Relaxed structures: Ca4Pd4ZnHg

In Ca4Pd4ZnHg, every Hg atom was replaced by Li or Mg. Each began in the structure of Ca4Pd4ZnHg, and the atoms and the lattice relaxed within its symmetry.

Ca4Pd4ZnHg (C2/m), relaxed in SOGGA (VASP):
{"group": "C2/m", "cell": {"a": 7.167, "b": 8.572, "c": 7.146, "beta": 104.81}, "sites": [["Ca", "8j", 0.2465, 0.2003, 0.7491], ["Hg", "2a", 0, 0, 0], ["Pd", "4i", 0.1054, 0.5, 0.8685], ["Pd", "4i", 0.1328, 0, 0.3948], ["Zn", "2d", 0, 0.5, 0.5]]}

Ca4Pd4ZnHg (C2/m), relaxed in HSEsol+SOC (our DFT code):
{"group": "C2/m", "cell": {"a": 7.214, "b": 8.6, "c": 7.198, "beta": 105.73}, "sites": [["Ca", "8j", 0.2458, 0.2002, 0.7501], ["Hg", "2a", 0, 0, 0], ["Pd", "4i", 0.1062, 0.5, 0.8684], ["Pd", "4i", 0.1329, 0, 0.3939], ["Zn", "2d", 0, 0.5, 0.5]]}

Ca4Pd4LiZn (C2/m), relaxed in PBEsol (our DFT code):
{"group": "C2/m", "cell": {"a": 7.086, "b": 8.657, "c": 7.091, "beta": 106.57}, "sites": [["Ca", "8j", 0.2498, 0.1991, 0.7475], ["Li", "2a", 0, 0, 0], ["Pd", "4i", 0.115, 0.5, 0.8742], ["Pd", "4i", 0.1261, 0, 0.3846], ["Zn", "2d", 0, 0.5, 0.5]]}

Ca4Pd4LiZn (C2/m), relaxed in HSE06 (our DFT code):
{"group": "C2/m", "cell": {"a": 7.219, "b": 8.795, "c": 7.23, "beta": 107.5}, "sites": [["Ca", "8j", 0.25, 0.301, 0.2518], ["Li", "2a", 0, 0, 0], ["Pd", "4i", 0.1156, 0.5, 0.8743], ["Pd", "4i", 0.1262, 0, 0.3842], ["Zn", "2d", 0, 0.5, 0.5]]}

Ca4Pd4MgZn (C2/m), relaxed in PBEsol (our DFT code):
{"group": "C2/m", "cell": {"a": 7.16, "b": 8.722, "c": 7.142, "beta": 106.73}, "sites": [["Ca", "8j", 0.2493, 0.1994, 0.7452], ["Mg", "2a", 0, 0, 0], ["Pd", "4i", 0.1138, 0.5, 0.8747], ["Pd", "4i", 0.1259, 0, 0.3858], ["Zn", "2d", 0, 0.5, 0.5]]}

Ca4Pd4MgZn (C2/m), relaxed in SOGGA (VASP):
{"group": "C2/m", "cell": {"a": 7.141, "b": 8.725, "c": 7.123, "beta": 106.51}, "sites": [["Ca", "8j", 0.2494, 0.1996, 0.7452], ["Mg", "2a", 0, 0, 0], ["Pd", "4i", 0.1135, 0.5, 0.8744], ["Pd", "4i", 0.1262, 0, 0.3862], ["Zn", "2d", 0, 0.5, 0.5]]}

Ca4Pd4MgZn (C2/m), relaxed in HSE06 (our DFT code):
{"group": "C2/m", "cell": {"a": 7.284, "b": 8.885, "c": 7.267, "beta": 107.66}, "sites": [["Ca", "8j", 0.2491, 0.1988, 0.746], ["Mg", "2a", 0, 0, 0], ["Pd", "4i", 0.1161, 0.5, 0.8752], ["Pd", "4i", 0.1253, 0, 0.3835], ["Zn", "2d", 0, 0.5, 0.5]]}

Ca4Pd4MgZn (C2/m), relaxed in HSEsol+SOC (our DFT code):
{"group": "C2/m", "cell": {"a": 7.193, "b": 8.77, "c": 7.177, "beta": 107.4}, "sites": [["Ca", "8j", 0.2492, 0.199, 0.7456], ["Mg", "2a", 0, 0, 0], ["Pd", "4i", 0.1153, 0.5, 0.8747], ["Pd", "4i", 0.1259, 0, 0.3843], ["Zn", "2d", 0, 0.5, 0.5]]}
